Relaxed point defects in CaHfO3 (Pnma)

Each is one defect in a periodic cell, named by the atoms that it adds and removes. Nearby atoms may have rearranged, and its site needn't be the most stable one. Unless it was free, the lattice is the bulk crystal's, which may come from another functional.

One Ca vacancy (Ca15Hf16O48, charge -2), loosely relaxed in r2SCAN:
79
Lattice="0 0 11.11 -5.7349 -7.9681 5.555 5.7349 -7.9681 5.555" pbc="T T T"
Ca -0.298 -2.005 2.849
O 1.168 -3.582 3.894
O -1.69 -3.562 4.421
O -0.219 -5.978 4.992
Hf -0.003 -7.977 5.568
Ca -2.569 -5.976 5.621
Ca 3.174 -5.981 5.643
Hf -0.001 -3.978 5.568
O 0.215 -2.003 6.126
O -3.923 -7.662 6.56
O 1.68 -7.522 6.685
O 1.679 -4.438 6.686
O 4.479 -7.628 7.124
O -1.166 -7.561 7.214
O -1.167 -4.397 7.212
O -2.662 -9.956 7.783
O 3.051 -9.967 7.789
Hf -2.852 -11.936 8.333
Hf 2.846 -11.949 8.332
Hf -2.933 -7.931 8.327
Hf 2.887 -7.949 8.331
Ca 0.232 -5.979 8.273
Ca -0.312 -9.96 8.404
Ca -0.309 -1.996 8.406
O -2.927 -5.977 8.899
O 2.615 -5.978 8.915
O 1.152 -11.525 9.424
O 1.163 -8.403 9.449
O -4.514 -8.51 9.491
O 1.167 -3.55 9.451
O -1.674 -11.518 9.968
O -1.691 -8.391 9.983
O 4.048 -8.415 9.981
O -1.69 -3.561 9.981
O -0.197 -13.946 10.515
O -0.196 -5.977 10.573
Ca -3.131 -9.967 11.03
Hf 0.017 -11.991 11.148
Ca 2.581 -10.008 11.053
Hf -5.717 -7.953 11.061
Hf 0.004 -7.982 11.101
Hf 0.004 -3.973 11.1
Hf 0.02 -15.902 11.151
Ca -2.556 -5.982 11.185
Ca 3.167 -5.977 11.191
O 0.209 -9.959 11.673
O 0.209 -1.995 11.673
O 1.81 -12.258 12.114
O -4.012 -7.553 12.207
O 1.706 -7.538 12.227
O 1.709 -4.413 12.225
O -1.255 -12.294 12.678
O 4.577 -7.593 12.77
O -1.164 -7.547 12.771
O -1.163 -4.404 12.772
O -2.685 -9.957 13.342
O 3.072 -9.966 13.338
Ca 0.299 -5.977 13.814
Hf -2.848 -11.976 13.884
Hf 2.804 -11.993 13.881
Hf -2.888 -7.976 13.888
Hf 2.884 -7.987 13.886
Ca -0.299 -9.956 13.96
O -3.087 -5.978 14.444
O 2.685 -5.978 14.438
O 1.224 -11.413 15.049
O -4.586 -8.398 14.976
O 1.169 -8.376 15.004
O -1.685 -11.511 15.534
O -1.688 -8.399 15.529
O 4.059 -8.399 15.526
O -0.219 -13.947 16.284
Hf 0.019 -11.974 16.618
Ca 2.607 -9.952 16.587
Ca -3.154 -9.917 16.608
O 0.215 -9.955 17.234
O 1.724 -12.375 17.762
O -1.16 -12.33 18.326
Ca 0.269 -13.946 19.312

One Ca vacancy (Ca15Hf16O48, charge -1, atomic moments summing to 0.9 μB), loosely relaxed in r2SCAN:
79
Lattice="0 0 11.11 -5.7349 -7.9681 5.555 5.7349 -7.9681 5.555" pbc="T T T"
Ca -0.288 -2.009 2.849
O 1.173 -3.579 3.901
O -1.687 -3.556 4.417
O -0.224 -5.979 4.993
Hf -0.003 -7.972 5.571
Hf -5.69 -7.935 5.568
Ca -2.569 -5.976 5.626
Ca 3.165 -5.979 5.635
Hf -0.003 -3.984 5.571
O 0.21 -2.004 6.124
O -3.926 -7.664 6.56
O 1.681 -7.523 6.688
O 1.68 -4.434 6.688
O 4.468 -7.623 7.106
O -1.17 -7.566 7.214
O -1.171 -4.391 7.213
O -2.665 -9.959 7.795
O 3.066 -9.957 7.778
Hf -2.864 -11.942 8.33
Hf 2.854 -7.953 8.347
Hf -2.931 -7.925 8.331
Ca 0.22 -5.978 8.27
Hf 2.856 -4.003 8.345
Ca -0.315 -9.948 8.404
Ca -0.313 -2.009 8.403
O -2.928 -5.978 8.899
O 2.621 -5.978 8.909
O 1.16 -11.515 9.417
O -4.517 -8.506 9.492
O 1.164 -8.406 9.455
O 1.167 -3.548 9.457
O -1.67 -11.528 9.974
O -1.691 -8.392 9.982
O 4.051 -8.404 9.972
O -1.689 -3.562 9.98
O -0.183 -13.945 10.513
O -0.19 -5.977 10.576
Ca -3.132 -9.962 11.028
Hf 0.042 -11.987 11.124
Ca 2.591 -10.003 11.063
Hf -5.713 -7.971 11.068
Hf -0.003 -7.983 11.105
Hf -0.002 -3.972 11.104
Ca -2.558 -5.98 11.183
Ca 3.15 -5.977 11.188
O 0.209 -9.966 11.67
O 0.209 -1.988 11.669
O 1.808 -12.257 12.114
O -4.011 -7.556 12.208
O 1.705 -7.544 12.227
O 1.706 -4.408 12.226
O -1.267 -12.3 12.661
O 4.578 -7.601 12.774
O -1.161 -7.55 12.775
O -1.16 -4.403 12.775
O -2.669 -9.966 13.334
O 3.07 -9.963 13.352
Ca 0.297 -5.977 13.817
Hf 2.804 -11.999 13.886
Hf -2.879 -7.974 13.882
Hf 2.87 -7.98 13.884
Ca -0.289 -9.95 13.96
O -3.088 -5.978 14.44
O 2.685 -5.977 14.438
O 1.219 -11.42 15.049
O -4.578 -8.407 14.97
O 1.172 -8.376 15.01
O -1.682 -11.522 15.526
O -1.687 -8.402 15.526
O 4.063 -8.393 15.531
O -0.233 -13.947 16.316
Hf 0.022 -11.955 16.624
Ca 2.603 -9.96 16.582
Ca -3.143 -9.924 16.617
O 0.211 -9.954 17.235
O 1.724 -12.37 17.763
O -1.157 -12.325 18.329
Ca 0.272 -13.947 19.305
Hf 2.856 -11.951 19.437

One Hf vacancy (Ca16Hf15O48, charge -4), loosely relaxed in r2SCAN:
79
Lattice="0 0 11.11 -5.7349 -7.9681 5.555 5.7349 -7.9681 5.555" pbc="T T T"
Ca -0.277 -1.79 2.667
O 1.158 -3.544 3.893
O -1.727 -3.613 4.465
O -0.228 -5.976 5.034
Hf 0 -7.969 5.555
Ca 3.558 -6.508 5.585
Ca -2.647 -5.945 5.572
Hf 0.008 -3.964 5.57
Hf -0.001 -0.002 5.555
O 0.198 -1.986 6.152
O 1.729 -7.609 6.66
O -3.837 -7.493 6.729
O 1.677 -4.395 6.693
O -1.204 -4.459 7.19
O -1.046 -7.624 7.31
O 4.526 -7.582 7.435
O -2.706 -9.96 7.753
O 3.084 -9.97 7.82
Ca 0.298 -5.925 8.231
Hf -2.829 -7.955 8.346
Hf -2.868 -3.987 8.331
Hf 2.867 -3.986 8.331
Ca -0.301 -9.955 8.367
Hf 2.857 -7.954 8.381
Ca -0.354 -1.853 8.663
O -3.057 -5.966 8.935
O 2.585 -5.967 8.943
O 1.143 -3.579 9.422
O 1.201 -11.451 9.469
O 1.133 -8.459 9.464
O -4.566 -8.394 9.45
O -1.674 -11.386 9.934
O -1.707 -8.441 10.043
O -1.7 -3.592 9.984
O 3.98 -8.391 10.087
O -0.157 -13.78 10.541
O -0.239 -6.02 10.473
Ca -3.186 -9.963 11.02
Ca 2.55 -10 11.018
Hf -0.042 -11.927 11.093
Hf -0.002 -7.971 11.109
Hf 0.041 -4.018 11.126
Ca 3.184 -5.982 11.199
Ca -2.551 -5.938 11.2
O 0.238 -9.924 11.743
O 0.161 -2.163 11.674
O -3.983 -7.545 12.133
O 1.697 -12.351 12.236
O 1.705 -7.503 12.173
O 1.672 -4.557 12.287
O -1.202 -4.49 12.75
O -1.142 -12.363 12.801
O -1.134 -7.484 12.754
O 4.565 -7.544 12.769
O -2.584 -9.973 13.274
O 3.056 -9.975 13.283
Ca 0.355 -14.091 13.557
Hf -2.858 -7.987 13.839
Hf 2.827 -7.987 13.867
Ca 0.3 -5.989 13.851
Hf -2.867 -3.987 13.888
Hf 2.867 -3.988 13.888
Ca -0.298 -10.011 13.986
O -3.084 -5.971 14.398
O 2.706 -5.984 14.467
O -4.525 -8.363 14.784
O 1.047 -8.316 14.91
O 1.202 -11.481 15.029
O -1.681 -11.538 15.529
O 3.836 -8.454 15.486
O -1.726 -8.331 15.557
O -0.201 -13.953 16.065
Hf -0.011 -11.976 16.649
Ca 2.644 -9.999 16.647
Ca -3.548 -9.444 16.629
O 0.228 -9.964 17.185
O 1.724 -12.327 17.756
O -1.159 -12.396 18.327
Ca 0.279 -14.144 19.546

One Hf vacancy (Ca16Hf15O48, charge -3, atomic moments summing to 0.9 μB), loosely relaxed in r2SCAN:
79
Lattice="0 0 11.11 -5.7349 -7.9681 5.555 5.7349 -7.9681 5.555" pbc="T T T"
Ca -0.27 -1.815 2.695
O 1.157 -3.546 3.889
O -1.723 -3.612 4.46
O -0.228 -5.975 5.039
Ca 3.508 -6.456 5.579
Ca -2.638 -5.945 5.579
Hf 0.013 -3.964 5.57
Hf -0.001 -0.002 5.555
O 0.195 -1.984 6.155
O 1.726 -7.608 6.663
O -3.843 -7.511 6.726
O 1.684 -4.4 6.691
O -1.204 -4.452 7.189
O -1.053 -7.624 7.306
O 4.527 -7.578 7.415
O -2.698 -9.962 7.762
O 3.089 -9.969 7.813
Ca 0.294 -5.922 8.221
Hf -2.868 -3.986 8.331
Hf 2.867 -3.987 8.332
Ca -0.3 -9.967 8.357
Hf -2.824 -7.958 8.354
Hf 2.837 -7.969 8.378
Ca -0.361 -1.869 8.635
O -3.054 -5.968 8.928
O 2.599 -5.977 8.932
O 1.143 -3.579 9.421
O 1.201 -11.455 9.473
O 1.136 -8.459 9.463
O -4.563 -8.394 9.454
O -1.67 -11.406 9.939
O -1.708 -8.439 10.049
O -1.695 -3.583 9.985
O 3.988 -8.388 10.065
O -0.169 -13.787 10.53
O -0.238 -6.019 10.475
Ca -3.19 -9.97 11.023
Ca 2.564 -9.999 11.023
Hf -0.035 -11.916 11.104
Hf -0.001 -7.971 11.108
Hf 0.036 -4.027 11.115
Ca 3.189 -5.972 11.196
Ca -2.567 -5.941 11.195
O 0.236 -9.924 11.743
O 0.174 -2.16 11.686
O 1.694 -12.361 12.235
O -3.991 -7.551 12.156
O 1.706 -7.504 12.168
O 1.669 -4.538 12.281
O -1.202 -4.487 12.745
O -1.144 -12.363 12.799
O -1.136 -7.483 12.755
O 4.561 -7.544 12.765
O -2.602 -9.963 13.289
O 3.053 -9.974 13.289
Ca 0.36 -14.073 13.587
Hf -2.836 -7.969 13.84
Hf 2.824 -7.984 13.863
Ca 0.299 -5.975 13.862
Hf -2.867 -3.986 13.887
Hf 2.867 -3.988 13.887
Ca -0.295 -10.017 13.997
O -3.089 -5.971 14.406
O 2.698 -5.981 14.458
O -4.526 -8.364 14.808
O 1.052 -8.316 14.912
O 1.203 -11.488 15.03
O -1.687 -11.536 15.53
O 3.843 -8.436 15.491
O -1.727 -8.333 15.556
O -0.197 -13.955 16.063
Hf -0.015 -11.976 16.648
Ca 2.636 -9.997 16.639
Ca -3.502 -9.498 16.64
Hf 0 -7.969 16.664
O 0.227 -9.964 17.18
O 1.721 -12.327 17.758
O -1.158 -12.394 18.33
Ca 0.272 -14.117 19.513

One interstitial O atom (Ca16Hf16O49, charge -2), relaxed in r2SCAN:
81
Lattice="0 0 11.11 -5.7349 -7.9681 5.555 5.7349 -7.9681 5.555" pbc="T T T"
Hf 2.827 -3.99 2.801
Ca -0.146 -1.932 2.826
O 1.218 -3.55 3.977
O -1.416 -3.317 4.02
O -0.303 -5.94 5.069
Ca -2.823 -6.122 5.539
Hf -0.024 -7.941 5.556
Ca 3.112 -5.886 5.632
Hf -0.237 -3.954 5.686
O -2.259 -4.05 6.098
O 0.119 -1.937 6.142
O 1.712 -4.306 6.631
O -4.085 -7.662 6.721
O 1.668 -7.462 6.663
O -1.17 -7.614 7.237
O 4.548 -7.508 7.188
O 3.011 -9.913 7.644
O -2.706 -9.976 7.788
O -0.661 -4.218 7.761
Hf -2.735 -4.037 8.13
Hf 2.866 -7.98 8.288
Ca 0.32 -6.107 8.283
Hf 2.823 -3.962 8.305
Ca -0.289 -10.009 8.402
Hf -2.854 -7.98 8.366
Ca -0.265 -2.028 8.463
O -2.972 -5.996 8.846
O 2.652 -5.959 8.88
O 1.156 -8.395 9.411
O 1.246 -11.541 9.502
O -4.55 -8.349 9.507
O 1.3 -3.457 9.591
O -1.67 -11.552 9.971
O -1.687 -8.47 10.009
O 4.04 -8.327 9.956
O -1.739 -3.593 10.03
O -0.173 -13.962 10.497
O -0.173 -6.014 10.536
Ca -3.229 -10.091 11.03
Ca 2.695 -9.977 11.013
Hf 0.015 -11.978 11.146
Hf 0.01 -7.996 11.114
Ca -2.593 -5.883 11.138
Hf -0.028 -3.998 11.07
Ca 3.126 -5.951 11.177
O 0.161 -2.002 11.635
O 0.274 -9.988 11.679
O 1.729 -7.559 12.192
O -4.055 -7.478 12.236
O 1.638 -4.444 12.284
O 1.354 -12.606 12.482
O -1.283 -12.4 12.706
O -1.228 -4.514 12.651
O -1.126 -7.558 12.783
O 4.542 -7.475 12.774
O -2.658 -9.93 13.3
O 3.047 -9.939 13.391
Hf -2.856 -7.955 13.843
Hf -2.812 -3.92 13.841
Ca 0.226 -13.937 13.86
Hf 2.851 -7.953 13.875
Ca 0.217 -5.898 13.874
Ca -0.247 -9.997 13.958
O -3.033 -5.943 14.382
O 2.619 -5.98 14.467
O 1.221 -11.528 15.028
O -4.535 -8.356 15.022
O 1.132 -8.362 14.996
O -1.649 -11.471 15.482
O 4.025 -8.401 15.53
O -1.733 -8.347 15.552
O -0.236 -13.917 16.135
Ca 2.551 -10.011 16.461
Hf 0.009 -11.92 16.627
Ca -3.164 -9.944 16.585
Hf 5.692 -7.973 16.646
Hf -0.015 -15.909 16.694
O 0.188 -9.929 17.212
O 1.67 -12.348 17.784
O -1.187 -12.339 18.309
Ca 0.313 -13.877 19.328

One interstitial Ca atom (Ca17Hf16O48, charge +2), loosely relaxed in r2SCAN:
81
Lattice="0 0 11.11 -5.7349 -7.9681 5.555 5.7349 -7.9681 5.555" pbc="T T T"
Ca -0.306 -2.035 2.855
O 1.157 -3.561 3.904
O -1.702 -3.611 4.431
Ca -3.937 -5.977 4.881
O -0.201 -5.975 5.161
Ca 3.075 -5.976 5.631
Hf 0.026 -3.938 5.562
O 0.189 -1.98 6.111
Ca -2.071 -5.976 6.477
O -4.008 -7.502 6.644
O 1.727 -7.582 6.669
O 1.725 -4.371 6.671
O 4.574 -7.558 7.258
O -1.063 -7.689 7.351
O -1.064 -4.261 7.35
O -2.682 -9.973 7.77
O 3.062 -9.95 7.768
Ca 0.387 -5.975 8.33
Ca -0.295 -9.963 8.384
Hf -2.908 -8.059 8.406
Hf 2.856 -7.975 8.355
Hf 2.858 -3.975 8.354
Ca -0.293 -1.99 8.386
O -2.979 -5.974 8.772
O 2.66 -5.976 8.904
O -4.617 -8.395 9.417
O 1.153 -8.414 9.448
O 1.154 -3.54 9.448
O 1.179 -11.745 9.492
O -1.727 -11.484 9.986
O -1.75 -8.401 10.045
O 4.014 -8.441 9.99
O -1.75 -3.55 10.046
O -0.335 -13.945 10.582
O -0.221 -5.976 10.557
Ca 2.588 -10.017 11.042
Ca -3.195 -9.961 11.065
Hf 0.002 -7.956 11.108
Hf 5.691 -7.983 11.083
Hf 0.002 -3.997 11.108
Hf -0.14 -11.856 11.154
Ca -2.61 -5.976 11.181
Ca 3.118 -5.976 11.195
O 0.219 -9.958 11.671
O 0.219 -1.995 11.671
O 1.728 -12.418 12.199
O -4.048 -7.611 12.166
O 1.687 -7.544 12.223
O 1.687 -4.408 12.224
O 4.531 -7.55 12.746
O -1.164 -12.368 12.811
O -1.128 -7.598 12.78
O -1.13 -4.357 12.778
O -2.673 -9.97 13.321
O 3.055 -9.945 13.324
Ca 0.298 -13.945 13.808
Hf -2.854 -8.003 13.813
Hf 2.831 -7.952 13.87
Ca 0.189 -5.977 13.889
Hf 2.83 -3.999 13.87
Hf 2.825 -11.858 13.963
Ca -0.306 -9.913 13.966
O -2.98 -5.976 14.089
O 2.634 -5.975 14.448
O 1.119 -11.519 14.975
O 1.155 -8.385 15.013
O -4.556 -8.179 15.046
O -1.721 -11.478 15.544
O 4.006 -8.435 15.542
O -1.701 -8.342 15.539
O -0.211 -13.943 16.126
Hf -0.045 -11.936 16.637
Ca 2.539 -9.957 16.621
Ca -3.146 -9.902 16.596
Hf 5.596 -8.064 16.707
Hf 0.023 -8.012 16.673
O 0.189 -9.971 17.221
O 1.685 -12.309 17.723
O -1.205 -12.367 18.301
Ca 0.196 -13.942 19.157
Hf 2.882 -11.917 19.369

One interstitial Hf atom (Ca16Hf17O48, charge +4), loosely relaxed in r2SCAN:
81
Lattice="0 0 11.11 -5.7349 -7.9681 5.555 5.7349 -7.9681 5.555" pbc="T T T"
Ca -0.308 -1.992 2.902
O 1.176 -3.528 3.881
O -1.646 -3.557 4.446
Hf -4.236 -5.977 4.965
O 0.037 -5.975 5.129
Hf 0.086 -3.897 5.542
Ca 2.917 -5.977 5.562
Ca -1.944 -5.977 6.137
O 0.262 -1.956 6.11
O -4.021 -7.353 6.512
O 1.763 -7.633 6.676
O 1.765 -4.319 6.675
O -1.068 -7.648 7.277
O 4.603 -7.64 7.319
O -1.069 -4.304 7.276
O -2.694 -9.933 7.729
O 3.016 -10.01 7.858
Ca -0.316 -9.942 8.34
Ca 0.354 -5.976 8.282
Ca -0.315 -2.009 8.34
Hf -2.874 -7.997 8.357
Hf 2.842 -7.986 8.376
Hf 2.842 -3.965 8.376
O -3.008 -5.976 8.747
O 2.651 -5.976 8.886
O -4.587 -8.33 9.405
O 1.112 -12.027 9.545
O 1.153 -8.45 9.467
O 1.153 -3.5 9.469
O -1.755 -11.417 9.98
O -1.739 -8.366 9.989
O 4.038 -8.411 10.004
O -1.739 -3.586 9.99
O -0.201 -5.975 10.514
O -0.444 -13.944 10.644
Ca 2.625 -9.958 11.032
Ca -3.169 -9.879 11.086
Hf 5.717 -7.978 11.084
Hf -0.004 -7.924 11.094
Ca -2.621 -5.975 11.11
Hf -0.003 -4.027 11.093
Hf -0.253 -11.747 11.19
Ca 3.109 -5.975 11.184
O 0.221 -9.925 11.699
O 0.219 -2.026 11.699
O 1.714 -12.565 12.066
O 1.666 -7.537 12.219
O 1.665 -4.415 12.221
O -4.052 -7.505 12.273
O 4.524 -7.622 12.737
O -1.199 -7.509 12.745
O -1.201 -4.442 12.744
O -1.131 -12.279 12.874
O 3.041 -9.986 13.284
O -2.718 -9.909 13.411
Hf 2.819 -7.986 13.84
Hf 2.82 -3.965 13.841
Ca 0.255 -13.944 13.872
Hf 2.861 -11.922 13.912
Hf -2.813 -7.953 13.867
Ca 0.246 -5.975 13.86
Hf -2.814 -3.999 13.869
Ca -0.308 -9.958 14.011
O 2.683 -5.976 14.382
O -2.815 -5.976 14.665
O 1.148 -11.589 14.961
O 1.175 -8.423 14.991
O -4.622 -7.895 15.1
O 3.979 -8.502 15.534
O -1.697 -11.508 15.559
O -1.647 -8.396 15.556
O -0.205 -13.944 16.192
Hf -0.018 -11.941 16.639
Ca -3.111 -9.962 16.586
Ca 2.566 -10.041 16.642
Hf 5.481 -8.171 16.745
Hf 0.085 -8.054 16.65
O 0.262 -9.995 17.22
O 1.684 -12.414 17.827
O -1.213 -12.298 18.29
Ca 0.114 -13.942 19.036

One interstitial Hf atom (Ca16Hf17O48, charge +3, atomic moments summing to 0.8 μB), loosely relaxed in r2SCAN:
81
Lattice="0 0 11.11 -5.7349 -7.9681 5.555 5.7349 -7.9681 5.555" pbc="T T T"
Ca -0.307 -1.984 2.864
O 1.164 -3.529 3.876
O -1.651 -3.556 4.45
Hf -4.247 -6.017 4.994
O 0.025 -5.977 5.12
Hf 0.076 -3.898 5.548
Ca 2.908 -5.977 5.553
Ca -1.963 -5.996 6.139
O 0.263 -1.958 6.125
O -3.967 -7.391 6.569
O 1.77 -7.632 6.673
O 1.763 -4.32 6.674
O -1.048 -7.652 7.292
O 4.611 -7.616 7.333
O -1.07 -4.313 7.278
O -2.693 -9.937 7.724
O 3.027 -10.001 7.861
Ca 0.352 -5.973 8.299
Ca -0.303 -9.953 8.359
Hf -2.87 -8.006 8.361
Hf 2.854 -7.979 8.374
Hf 2.848 -3.969 8.374
Ca -0.306 -1.987 8.372
O -2.995 -5.977 8.767
O 2.652 -5.974 8.895
O -4.584 -8.337 9.415
O 1.112 -11.954 9.528
O 1.158 -8.442 9.465
O 1.155 -3.51 9.462
O -1.775 -11.4 9.973
O -1.732 -8.373 9.999
O 4.032 -8.409 10.015
O -1.741 -3.583 9.988
O -0.207 -5.971 10.532
O -0.519 -13.914 10.589
Ca 2.599 -9.97 11.023
Ca -3.163 -9.88 11.097
Hf 5.716 -7.983 11.09
Hf -0.002 -7.932 11.097
Ca -2.608 -5.973 11.124
Hf -0.009 -4.001 11.101
Hf -0.257 -11.796 11.157
Ca 3.111 -5.974 11.191
O 0.213 -9.947 11.673
O 0.203 -2.001 11.665
O 1.719 -12.577 12.095
O 1.673 -7.548 12.214
O 1.666 -4.402 12.213
O -4.045 -7.508 12.259
O 4.531 -7.612 12.743
O -1.185 -7.532 12.752
O -1.197 -4.423 12.755
O -1.132 -12.297 12.867
O 3.037 -9.987 13.278
O -2.695 -9.925 13.4
Hf 2.826 -7.987 13.847
Hf 2.816 -3.962 13.841
Ca 0.265 -13.943 13.885
Hf 2.86 -11.921 13.908
Hf -2.828 -7.96 13.877
Ca 0.236 -5.976 13.855
Hf -2.833 -4 13.889
Ca -0.305 -9.96 13.984
O 2.661 -5.972 14.372
O -2.85 -5.986 14.604
O 1.145 -11.59 14.959
O 1.17 -8.421 14.987
O -4.602 -8.001 15.051
O 3.978 -8.489 15.521
O -1.702 -11.507 15.567
O -1.644 -8.398 15.56
O -0.207 -13.943 16.193
Hf -0.018 -11.935 16.643
Ca -3.147 -9.941 16.58
Ca 2.6 -10.022 16.654
Hf 0.086 -8.057 16.658
Hf 5.512 -8.072 16.721
O 0.278 -9.995 17.229
O 1.685 -12.411 17.823
O -1.208 -12.303 18.297
Ca 0.131 -13.939 19.057

O in place of one Ca atom (Ca15Hf16O49, charge +2), loosely relaxed in r2SCAN:
80
Lattice="0 0 11.11 -5.7349 -7.9681 5.555 5.7349 -7.9681 5.555" pbc="T T T"
Ca -0.287 -2.029 2.843
O 1.194 -3.582 3.909
O -1.666 -3.565 4.412
O -0.19 -5.969 5.011
Hf -5.664 -7.944 5.563
Hf -0.002 -7.926 5.573
Ca -2.575 -5.99 5.631
Ca 3.134 -6.033 5.553
Hf 0.025 -4.019 5.566
Hf 0.036 -0.194 5.574
O 0.217 -2.016 6.187
O -3.915 -7.695 6.575
O 1.683 -7.525 6.706
O 1.809 -4.373 6.656
O 4.482 -7.585 7.144
O -1.159 -7.586 7.229
O -1.124 -4.382 7.232
O -2.61 -9.988 7.839
O 3.041 -9.957 7.783
Ca 0.178 -6 8.326
Ca -0.312 -9.844 8.449
Hf 2.832 -7.967 8.356
Hf -2.937 -7.93 8.354
Hf 2.764 -3.929 8.432
Ca -0.342 -2.057 8.481
O -2.939 -5.973 8.896
O 2.634 -5.957 8.917
O 1.138 -11.506 9.408
O -4.521 -8.518 9.513
O 1.192 -8.398 9.51
O 1.151 -3.565 9.476
O -1.686 -8.399 9.985
O 4.086 -8.367 9.966
O -1.687 -3.568 9.985
O -1.682 -11.667 10.059
O -0.16 -13.945 10.58
O -0.171 -5.988 10.615
Hf 0.135 -11.987 11.034
Ca -3.076 -10.043 10.998
Ca 2.618 -9.983 11.08
Hf -0.035 -7.994 11.141
Ca -2.556 -5.967 11.192
Ca 3.019 -5.998 11.232
Hf -0.03 -3.979 11.151
O 0.125 -10.021 11.692
O 0.179 -1.99 11.666
O 1.844 -12.239 12.1
O -4.089 -7.474 12.209
O 1.661 -7.597 12.264
O 1.666 -4.401 12.268
O 4.527 -7.453 12.619
O -1.192 -7.542 12.782
O -1.203 -4.411 12.77
O -0.931 -12.661 13.163
O -2.602 -9.994 13.291
O 3.106 -9.951 13.354
O -0.206 -13.709 13.817
Ca 0.28 -5.975 13.814
Hf 2.821 -11.989 13.884
Hf -2.891 -7.972 13.885
Hf 2.881 -7.975 13.87
Hf -2.874 -4.001 13.877
Ca -0.263 -9.859 13.986
O -3.097 -5.98 14.446
O 2.67 -5.99 14.406
O -4.582 -8.426 14.97
O -0.373 -13.748 15.101
O 1.215 -11.401 15.063
O 1.219 -8.368 15.056
O -1.677 -8.366 15.521
O 4.09 -8.343 15.52
O -1.708 -11.419 15.559
Ca 2.651 -9.913 16.57
Hf -0.005 -11.759 16.674
Ca -3.133 -9.877 16.68
O 0.214 -9.932 17.279
O 1.632 -12.429 17.764
O -1.209 -12.492 18.174
Ca 0.256 -13.961 19.337
Hf -2.853 -11.964 19.442

O in place of one Ca atom (Ca15Hf16O49, charge -2), loosely relaxed in r2SCAN:
80
Lattice="0 0 11.11 -5.7349 -7.9681 5.555 5.7349 -7.9681 5.555" pbc="T T T"
Ca -0.323 -2.002 2.862
O 1.141 -3.588 3.891
O -1.704 -3.526 4.412
O -0.279 -5.983 4.978
Hf -0.03 -7.975 5.563
Hf -0.03 -3.991 5.563
Ca -2.658 -5.983 5.678
Ca 3.176 -5.984 5.654
O 0.184 -2.012 6.118
O -3.91 -7.85 6.464
O 1.65 -7.52 6.682
O 1.651 -4.447 6.681
O 4.454 -7.619 7.118
O -1.209 -7.548 7.2
O -1.208 -4.417 7.2
O -2.689 -9.975 7.778
O 3.027 -9.961 7.79
O -3.619 -5.983 8.179
Hf -2.94 -8.001 8.307
Hf 2.863 -7.944 8.328
Ca 0.186 -5.982 8.286
Hf 2.862 -4.024 8.328
Hf 2.811 -11.925 8.365
Ca -0.327 -9.975 8.403
Ca -0.328 -1.996 8.403
O 2.582 -5.985 8.921
O -2.498 -5.981 9.179
O 1.105 -11.519 9.406
O -4.506 -8.514 9.509
O 1.15 -8.408 9.458
O 1.149 -3.562 9.459
O -1.675 -8.5 9.938
O -1.674 -3.466 9.941
O -1.704 -11.551 9.964
O 4.042 -8.403 9.966
O -0.154 -13.952 10.546
O -0.255 -5.984 10.59
Ca -3.146 -9.991 11.039
Ca 2.543 -9.974 11.055
Hf -0.038 -7.994 11.09
Hf -0.039 -3.973 11.091
Hf -0.005 -15.927 11.153
Hf -0.004 -11.977 11.153
Ca 3.149 -5.982 11.188
Ca -2.562 -5.985 11.454
O 0.146 -9.949 11.686
O 0.145 -2.018 11.685
O 1.826 -12.084 12.02
O -4.049 -7.574 12.238
O 1.673 -7.545 12.222
O 1.674 -4.421 12.224
O -1.28 -12.316 12.674
O -1.211 -7.552 12.77
O 4.542 -7.59 12.761
O -1.213 -4.418 12.769
O -2.708 -9.976 13.345
O 3.046 -9.956 13.333
Ca 0.263 -5.984 13.807
Hf 2.797 -11.933 13.863
Hf -2.925 -8.012 13.921
Hf 2.854 -7.972 13.884
Hf 2.855 -3.991 13.886
Ca -0.324 -9.962 13.973
O -3.103 -5.985 14.431
O 2.651 -5.982 14.448
O -4.632 -8.419 14.96
O 1.14 -8.375 15
O 1.23 -11.419 15.065
O -1.694 -11.535 15.523
O -1.704 -8.443 15.521
O 4.031 -8.383 15.517
O -0.22 -13.951 16.291
Hf 0.003 -15.924 16.621
Hf 0.003 -11.978 16.621
Ca -3.193 -9.961 16.609
Ca 2.592 -9.94 16.594
O 0.187 -9.954 17.228
O 1.684 -12.365 17.794
O -1.193 -12.342 18.317
Ca 0.242 -13.949 19.324
